Relaxed structures: I41/a SrZnF4(001) on R-3c LaAlO3(01-12)

1 cell of SrZnF4(001) on 1 of LaAlO3(01-12), with [010] along [01-1-1]; the film is strained by −1.4% and −1.6% in the plane and +1.4% along its normal. The learned potential PET-MAD placed the film on the substrate, for up to three pairs of terminations. DFT then relaxed up to 6 Å on each side of the interface, with the rest of the substrate held and the rest of the film rigid, and the same atoms of each slab alone.

The interface (10 Al, 28 F, 10 La, 30 O, 7 Sr and 7 Zn atoms), relaxed in r2SCAN+rVV10:
92
Lattice="5.3394 0 0 0 5.3496 0 0 0 53.76" pbc="T T F"
O 5.307 0.325 6.934
La 5.307 2.429 7.207
O 1.272 3.896 8.727
O 3.967 3.921 8.717
Al 5.299 5.266 8.726
O 1.316 1.389 8.968
O 3.975 1.41 8.97
Al 2.634 2.71 9.051
La 2.624 0.03 10.666
O 5.309 5.194 10.698
La 5.296 2.684 10.791
O 2.642 2.849 10.819
O 3.899 1.262 12.539
O 1.229 1.413 12.539
Al 5.309 0 12.646
Al 2.639 2.675 12.646
O 4.049 3.937 12.752
O 1.38 4.087 12.752
La 2.644 0 14.535
O 5.314 0.15 14.535
O 2.644 2.524 14.535
La 5.314 2.675 14.535
O 1.239 3.937 16.319
O 3.909 4.087 16.319
Al 5.319 0 16.425
Al 2.649 2.675 16.425
O 1.39 1.262 16.531
O 4.06 1.413 16.531
La 2.654 0 18.314
La 5.324 2.675 18.314
O 2.654 2.825 18.314
O 5.324 5.199 18.314
O 3.919 1.262 20.098
O 1.249 1.413 20.098
Al 2.66 2.677 20.193
Al 5.327 5.344 20.208
O 4.063 3.941 20.294
O 1.398 4.088 20.315
La 5.338 2.664 22.024
O 5.317 0.12 22.113
O 2.667 2.542 22.076
La 2.67 5.337 22.187
Al 2.662 2.656 23.914
O 1.297 3.961 23.891
O 4.018 3.971 23.912
Al 5.336 0.018 24.034
O 1.305 1.381 24.047
O 4.033 1.393 24.059
La 5.33 2.723 25.528
F 2.637 2.752 26.029
O 0.002 5.161 26.039
Zn 0.06 0.206 27.818
F 5.118 2.25 27.954
Sr 2.732 2.836 28.389
F 1.7 0.592 28.861
F 4.186 4.74 29.13
F 1.397 3.529 30.259
F 3.844 2.052 30.376
Sr 2.725 0.055 31.118
Zn 0.006 2.762 31.311
F 0.926 1.325 32.156
F 4.461 4.152 32.258
F 3.626 1.434 33.084
F 1.799 4.083 33.084
Sr 0.043 0.082 34.123
Zn 2.711 2.757 34.126
F 1.39 1.838 35.167
F 4.039 3.671 35.162
F 4.038 0.996 36.013
F 1.393 4.512 36.008
Zn 2.711 0.083 37.05
Sr 0.042 2.759 37.053
F 1.8 1.41 38.09
F 3.624 4.107 38.092
F 4.469 1.408 38.94
F 0.956 4.108 38.94
Zn 0.041 0.082 39.982
Sr 2.712 2.756 39.979
F 1.369 0.996 41.019
F 4.06 4.512 41.023
F 4.032 1.857 41.885
F 1.404 3.649 41.893
Sr 2.709 0.086 42.927
Zn 0.039 2.762 42.897
F 0.912 1.4 43.916
F 4.516 4.131 43.914
F 3.625 1.413 44.86
F 1.805 4.122 44.868
Sr 0.041 0.09 45.845
Zn 2.713 2.763 45.897
F 1.451 1.723 46.833
F 3.977 3.8 46.831

The strained slab of I41/a SrZnF4(001) alone (28 F, 7 Sr and 7 Zn atoms), relaxed in r2SCAN+rVV10:
42
Lattice="5.3394 0 0 0 5.3496 0 0 0 33.6" pbc="T T F"
F 4.344 1.351 7.02
F 1.074 4.167 7.02
Zn 0.036 0.082 7.954
Sr 2.705 2.755 8.006
F 1.393 0.99 8.986
F 4.027 4.515 8.988
F 4.016 1.881 9.934
F 1.405 3.623 9.936
Sr 2.707 0.078 10.923
Zn 0.038 2.755 10.952
F 0.933 1.397 11.961
F 4.488 4.116 11.959
F 3.623 1.43 12.831
F 1.796 4.079 12.831
Sr 0.04 0.078 13.87
Zn 2.708 2.754 13.873
F 1.387 1.834 14.914
F 4.036 3.668 14.909
F 4.035 0.992 15.761
F 1.39 4.509 15.755
Zn 2.708 0.08 16.798
Sr 0.039 2.755 16.8
F 1.797 1.407 17.837
F 3.622 4.104 17.839
F 4.466 1.404 18.687
F 0.953 4.105 18.687
Zn 0.038 0.079 19.729
Sr 2.709 2.753 19.726
F 1.366 0.993 20.766
F 4.057 4.509 20.771
F 4.029 1.854 21.632
F 1.401 3.646 21.64
Zn 0.036 2.759 22.644
Sr 2.706 0.083 22.675
F 0.909 1.397 23.664
F 4.513 4.128 23.661
F 3.622 1.409 24.608
F 1.803 4.119 24.616
Sr 0.039 0.086 25.592
Zn 2.71 2.76 25.644
F 1.448 1.72 26.58
F 3.974 3.797 26.578
